Relaxed surfaces of MnZrO3 (R-3)

Miller indices refer to the conventional cell with roughly a = 5.5 Å, c = 14.4 Å. A slab's termination, or an adsorbate's site, needn't be the most stable one. Unless it was free, the lattice is the bulk crystal's, which may come from another functional.

A (0001) slab (6 Mn, 18 O and 6 Zr atoms), relaxed in r2SCAN+U:
30
Lattice="5.4397 0 0 -2.7199 4.711 0 0 0 28.6676" pbc="T T F"
Mn 0 0 8.039
O 1.934 0.076 8.388
O 4.407 1.637 8.388
O 1.818 2.998 8.388
Zr 0 3.141 9.264
Zr 2.72 1.57 9.714
O 0.895 1.744 10.668
O -1.657 3.064 10.668
O 0.762 4.614 10.668
Mn 0 0 11.568
Mn 0 3.141 12.325
O 1.624 0.056 13.188
O 4.579 1.379 13.188
O 1.956 3.276 13.188
Zr 2.72 1.57 13.997
Zr 0 0 14.67
O 3.581 0.192 15.48
O 1.096 1.514 15.48
O 3.483 3.005 15.48
Mn 0 3.141 16.342
Mn 2.72 1.57 17.1
O -0.761 1.667 17.999
O 1.656 3.218 17.999
O -0.895 4.537 17.999
Zr 0 0 18.954
Zr 0 3.141 19.403
O 0.786 1.495 20.279
O -1.818 3.283 20.279
O 1.033 4.644 20.279
Mn 2.72 1.57 20.63

A (10-17) slab (12 Mn, 36 O and 12 Zr atoms), relaxed in r2SCAN+U:
60
Lattice="5.4397 0 0 -2.7199 11.9994 0 0 0 27.1372" pbc="T T F"
O -1.591 8.979 7.625
O 0.853 10.194 8.019
Mn -0.016 11.936 8.421
O -1.982 11.943 8.715
Zr -0.132 8.393 8.846
Zr 2.687 10.032 8.797
O -0.681 6.471 9.103
O 3.624 1.462 9.335
O 1.831 8.223 9.634
O 0.78 2.834 9.97
Mn -0.068 4.703 9.968
Mn 2.853 6.466 9.962
O -1.099 9.45 10.24
Zr -0.086 0.876 10.451
O 3.402 4.439 10.683
O 1.892 10.947 10.724
Zr 2.62 2.519 10.755
O 1.123 5.782 11.34
O 1.729 0.677 11.413
Mn -0.033 10.774 11.623
Mn 2.684 9.004 11.711
O 3.571 6.999 11.907
O 4.293 1.841 12.002
O 0.753 8.728 12.563
O 1.953 3.226 12.733
Zr 2.716 5.103 12.688
Zr 0.009 6.84 12.686
O -1.62 10.142 13.121
Mn -0.047 2.95 13.476
O -0.844 4.952 13.453
Mn 2.767 1.366 13.663
O 0.845 11.363 13.685
O 1.621 6.174 14.016
O 0.768 1.09 14.405
Zr 2.724 11.213 14.45
Zr -0.009 9.476 14.452
O -0.753 7.587 14.575
O 3.867 2.475 15.136
O 1.869 9.317 15.231
Mn 2.756 7.312 15.427
Mn 0.034 5.542 15.515
O 0.992 3.64 15.725
O -1.122 10.534 15.798
Zr 0.1 1.798 16.383
O 3.548 5.369 16.413
O 2.038 11.876 16.455
Zr 2.806 3.44 16.687
O 1.099 6.866 16.898
O 1.941 1.482 17.168
Mn 2.587 9.85 17.176
Mn 0.069 11.613 17.17
O -1.831 8.093 17.504
O 4.536 2.854 17.802
O 0.681 9.845 18.035
Zr 2.753 6.283 18.341
Zr 0.132 7.923 18.292
O 1.982 4.372 18.423
Mn 0.017 4.38 18.718
O -0.853 6.121 19.118
O 1.592 7.337 19.513

A (10-14) slab (8 Mn, 24 O and 8 Zr atoms), relaxed in r2SCAN+U:
40
Lattice="5.4397 0 0 0 7.9127 0 0 0 26.3012" pbc="T T F"
O 1.042 6.392 7.569
O 1.957 3.514 8.398
O 3.457 7.558 8.374
Zr 2.485 5.461 8.581
Mn 2.588 1.5 8.768
Zr 5.285 7.064 8.972
Mn 0.063 3.294 9.216
O 4.459 5.098 9.213
O 0.643 1.059 9.409
O 1.545 6.061 10.226
O 3.803 2.25 10.35
O 4.653 7.286 11.136
O 0.821 3.282 11.231
Zr 5.41 1.223 11.459
Mn 5.431 5.247 11.599
Zr 2.702 2.905 11.944
Mn 2.687 6.887 11.863
O 1.83 0.91 12.219
O 3.467 4.762 12.309
O 4.317 1.923 13.045
O 1.123 5.991 13.256
O 1.972 3.151 13.992
O 3.609 7.003 14.082
Mn 2.753 1.027 14.438
Zr 2.737 5.008 14.358
Mn 0.009 2.667 14.703
Zr 0.03 6.69 14.842
O 4.618 4.632 15.07
O 0.787 0.628 15.165
O 1.636 5.664 15.951
O 3.894 1.852 16.075
O 4.797 6.854 16.892
O 0.98 2.816 17.088
Mn 5.376 4.619 17.086
Zr 0.154 0.849 17.33
Mn 2.852 6.413 17.534
Zr 2.955 2.452 17.72
O 1.983 0.355 17.928
O 3.482 4.399 17.904
O 4.397 1.521 18.732
